Relaxed point defects in GeSbTe3 (R3m)

Each is one defect in a periodic cell, named by the atoms that it adds and removes. Nearby atoms may have rearranged, and its site needn't be the most stable one. Unless it was free, the lattice is the bulk crystal's, which may come from another functional.

One Sb vacancy (Ge10Sb9Te30), relaxed in r2SCAN+rVV10:
49
Lattice="10.2644 -3.5557 0 -4.1058 2.3705 -10.3001 24.6346 4.7409 10.3001" pbc="T T T"
Te 2.17 1.087 -8.716
Te 4.059 0.038 -6.173
Te 6.164 3.643 -5.996
Te 12.321 0.043 -5.886
Te 6.393 -0.997 -5.09
Sb 16.369 2.434 -4.2
Sb 4.071 2.46 -4.23
Sb 10.157 -1.128 -4.08
Sb 8.121 2.461 -4.052
Sb 12.288 2.386 -3.936
Te 1.867 1.314 -2.394
Te 8.068 -2.29 -2.15
Te 14.384 1.132 -2.188
Te 18.388 1.113 -2.24
Te 16.361 4.746 -2.157
Te 12.271 4.792 -2.174
Te 10.219 1.231 -2.067
Te 5.267 0.344 -1.87
Ge 10.06 -3.378 -0.414
Ge 12.253 0.116 -0.19
Ge 26.678 3.531 -0.154
Ge 14.327 3.584 -0.161
Ge 22.683 3.621 -0.154
Ge 10.252 3.571 -0.094
Ge 18.474 3.581 -0.126
Ge 16.406 -0.051 -0.03
Ge 8.194 0.076 -0.02
Ge 4.272 0.118 0.568
Te 22.586 6.039 1.236
Te 10.247 -1.159 1.306
Te 16.389 2.334 1.31
Te 20.549 2.43 1.318
Te 18.505 5.914 1.303
Te 24.637 2.347 1.36
Te 12.296 2.408 1.368
Te 18.499 -1.114 1.482
Te 14.309 -1.057 1.598
Te 26.634 1.168 4.327
Te 20.536 4.715 4.254
Te 18.376 1.279 4.399
Te 22.521 1.297 4.363
Te 24.56 4.763 4.39
Te 14.225 1.082 4.503
Sb 24.577 0.069 6.141
Sb 26.624 3.577 6.084
Sb 18.436 3.577 6.178
Sb 22.562 3.616 6.331
Te 24.641 2.39 8.068
Te 28.745 2.462 8.178
